Relaxed crystal structures

SrCa2P2 (P-3m1), relaxed in HSE06:
{"group": "P-3m1", "cell": {"a": 4.7, "c": 7.486}, "sites": [["Sr", "1a", 0, 0, 0], ["Ca", "2d", "1/3", "2/3", 0.3531], ["P", "2d", "1/3", "2/3", 0.7547]]}

KSrP (Pnma), relaxed in HSE06:
{"group": "Pnma", "cell": {"a": 8.508, "b": 5.1, "c": 8.846}, "sites": [["K", "4c", 0.019, 0.25, 0.1705], ["Sr", "4c", 0.1518, 0.25, 0.5853], ["P", "4c", 0.2924, 0.25, 0.9016]]}

CaZrP2 (R-3m), relaxed in HSE06:
{"group": "R-3m", "cell": {"a": 3.846, "c": 19.812}, "sites": [["Ca", "3a", 0, 0, 0], ["Zr", "3b", 0, 0, 0.5], ["P", "6c", 0, 0, 0.2412]]}
